Relaxed surfaces of Zr2BN (Cmcm)

Miller indices refer to the conventional cell with roughly a = 3.4 Å, b = 19.2 Å, c = 3.2 Å. A slab's termination, or an adsorbate's site, needn't be the most stable one. Unless it was free, the lattice is the bulk crystal's, which may come from another functional.

A (010) slab with N added as an adsorbate (B8N9Zr16), relaxed in r2SCAN with the first 16 atoms held:
33
Lattice="0 6.7339 0 -6.4077 -3.3669 0 0 0 22.3127" pbc="T T F"
N -5.607 -1.683 6.201
N -5.607 1.683 6.201
N -2.403 1.683 6.201
N -2.403 5.05 6.201
Zr -4.005 0 6.376
Zr -0.801 0 6.376
Zr -4.005 3.367 6.376
Zr -0.801 3.367 6.376
Zr -5.607 -1.683 8.464
N -4.005 0 8.542
N -0.801 0 8.542
Zr -5.607 1.683 8.464
Zr -2.403 1.683 8.464
N -4.005 3.367 8.542
N -0.801 3.367 8.542
Zr -2.403 5.05 8.464
Zr -4.007 0.001 10.773
Zr -0.803 0.028 10.769
Zr -0.803 3.341 10.769
Zr -4.007 3.368 10.773
B -5.586 1.684 11.711
B -2.428 5.051 11.71
B -5.608 -1.683 11.802
B -2.405 1.684 11.801
B -0.803 5.051 12.529
B -4.009 -1.683 12.599
B -4.004 1.684 12.599
B -0.803 1.684 12.638
Zr -2.359 -0.064 13.529
Zr -5.655 0.066 13.53
Zr -5.655 3.303 13.53
Zr -2.359 3.433 13.529
N -0.804 5.051 14.093

A (010) slab with N added as an adsorbate (B8N9Zr16), relaxed in HSE06+D4 with the first 16 atoms held:
33
Lattice="0 6.7339 0 -6.4077 -3.3669 0 0 0 22.3127" pbc="T T F"
N -5.607 -1.683 6.201
N -5.607 1.683 6.201
N -2.403 1.683 6.201
N -2.403 5.05 6.201
Zr -4.005 0 6.376
Zr -0.801 0 6.376
Zr -4.005 3.367 6.376
Zr -0.801 3.367 6.376
Zr -5.607 -1.683 8.464
N -4.005 0 8.542
N -0.801 0 8.542
Zr -5.607 1.683 8.464
Zr -2.403 1.683 8.464
N -4.005 3.367 8.542
N -0.801 3.367 8.542
Zr -2.403 5.05 8.464
Zr -4.005 0.001 10.737
Zr -0.801 0.03 10.729
Zr -0.801 3.339 10.729
Zr -4.005 3.368 10.737
B -5.587 1.684 11.619
B -2.422 5.051 11.618
B -5.605 -1.683 11.711
B -2.405 1.684 11.711
B -4.008 -1.683 12.53
B -4.001 1.684 12.53
B -0.8 5.051 12.454
B -0.801 1.684 12.58
Zr -2.351 -0.073 13.431
Zr -5.658 0.074 13.431
Zr -5.658 3.295 13.43
Zr -2.35 3.442 13.431
N -0.8 5.051 14.015

A (010) slab with S added as an adsorbate (B8N8SZr16), relaxed in r2SCAN with the first 16 atoms held:
33
Lattice="0 6.7339 0 -6.4077 -3.3669 0 0 0 22.3127" pbc="T T F"
N -5.607 -1.683 6.201
N -5.607 1.683 6.201
N -2.403 1.683 6.201
N -2.403 5.05 6.201
Zr -4.005 0 6.376
Zr -0.801 0 6.376
Zr -4.005 3.367 6.376
Zr -0.801 3.367 6.376
Zr -5.607 -1.683 8.464
N -4.005 0 8.542
N -0.801 0 8.542
Zr -5.607 1.683 8.464
Zr -2.403 1.683 8.464
N -4.005 3.367 8.542
N -0.801 3.367 8.542
Zr -2.403 5.05 8.464
Zr -4.005 0 10.797
Zr -0.801 0.01 10.773
Zr -4.005 3.367 10.797
Zr -0.801 3.357 10.773
B -5.608 -1.683 11.817
B -5.598 1.683 11.787
B -2.402 1.684 11.817
B -2.412 5.051 11.787
B -0.801 5.051 12.409
B -4.01 -1.683 12.638
B -3.999 1.684 12.637
B -0.801 1.684 12.641
Zr -5.641 0.043 13.572
Zr -2.369 -0.043 13.572
Zr -5.641 3.323 13.572
Zr -2.369 3.411 13.571
S -0.802 5.05 15.074

A (010) slab with S added as an adsorbate (B8N8SZr16), relaxed in HSE06+D4 with the first 16 atoms held:
33
Lattice="0 6.7339 0 -6.4077 -3.3669 0 0 0 22.3127" pbc="T T F"
N -5.607 -1.683 6.201
N -5.607 1.683 6.201
N -2.403 1.683 6.201
N -2.403 5.05 6.201
Zr -4.005 0 6.376
Zr -0.801 0 6.376
Zr -4.005 3.367 6.376
Zr -0.801 3.367 6.376
Zr -5.607 -1.683 8.464
N -4.005 0 8.542
N -0.801 0 8.542
Zr -5.607 1.683 8.464
Zr -2.403 1.683 8.464
N -4.005 3.367 8.542
N -0.801 3.367 8.542
Zr -2.403 5.05 8.464
Zr -0.801 0.004 10.73
Zr -0.801 3.363 10.73
Zr -4.005 0 10.76
Zr -4.005 3.367 10.76
B -5.609 -1.683 11.719
B -5.604 1.683 11.694
B -2.401 1.684 11.718
B -2.406 5.051 11.693
B -0.801 5.051 12.344
B -4.009 -1.683 12.567
B -4.001 1.684 12.567
B -0.801 1.684 12.575
Zr -5.643 0.049 13.469
Zr -2.367 -0.048 13.468
Zr -5.643 3.317 13.468
Zr -2.367 3.416 13.468
S -0.802 5.05 14.95

A (010) slab with N added as an adsorbate (B8N9Zr16), relaxed in RPBE with the first 16 atoms held:
33
Lattice="0 6.7708 0 -6.4451 -3.3854 0 0 0 22.377" pbc="T T F"
N -4.028 0 6.199
N -0.806 0 6.199
N -4.028 3.385 6.199
N -0.806 3.385 6.199
Zr -5.639 -1.693 6.386
Zr -5.639 1.693 6.386
Zr -2.417 1.693 6.386
Zr -2.417 5.078 6.386
Zr -4.028 0 8.481
Zr -0.806 0 8.481
Zr -4.028 3.385 8.481
Zr -0.806 3.385 8.481
N -5.639 -1.693 8.572
N -5.639 1.693 8.572
N -2.417 1.693 8.572
N -2.417 5.078 8.572
Zr -5.64 -1.666 10.815
Zr -5.64 1.667 10.815
Zr -2.417 1.693 10.819
Zr -2.417 5.078 10.819
B -0.828 0 11.765
B -4.006 3.386 11.765
B -4.029 0 11.851
B -0.806 3.386 11.85
B -5.64 3.386 12.587
B -5.64 0 12.69
B -2.421 0 12.651
B -2.414 3.386 12.651
Zr -4.074 -1.757 13.59
Zr -0.761 1.628 13.589
Zr -4.074 1.758 13.59
Zr -0.761 5.143 13.589
N -5.641 3.385 14.17

A (010) slab with S added as an adsorbate (B8N8SZr16), relaxed in RPBE with the first 16 atoms held:
33
Lattice="0 6.7708 0 -6.4451 -3.3854 0 0 0 22.377" pbc="T T F"
N -4.028 0 6.199
N -0.806 0 6.199
N -4.028 3.385 6.199
N -0.806 3.385 6.199
Zr -5.639 -1.693 6.386
Zr -5.639 1.693 6.386
Zr -2.417 1.693 6.386
Zr -2.417 5.078 6.386
Zr -4.028 0 8.481
Zr -0.806 0 8.481
Zr -4.028 3.385 8.481
Zr -0.806 3.385 8.481
N -5.639 -1.693 8.572
N -5.639 1.693 8.572
N -2.417 1.693 8.572
N -2.417 5.078 8.572
Zr -5.639 -1.683 10.819
Zr -5.639 1.683 10.819
Zr -2.417 1.692 10.843
Zr -2.417 5.078 10.843
B -0.816 0 11.834
B -4.018 3.385 11.834
B -4.03 0 11.865
B -0.804 3.385 11.865
B -5.639 3.386 12.471
B -5.639 0 12.692
B -2.423 0 12.688
B -2.411 3.386 12.688
Zr -4.062 -1.736 13.629
Zr -0.772 1.65 13.629
Zr -4.062 1.736 13.629
Zr -0.772 5.121 13.629
S -5.64 3.385 15.148
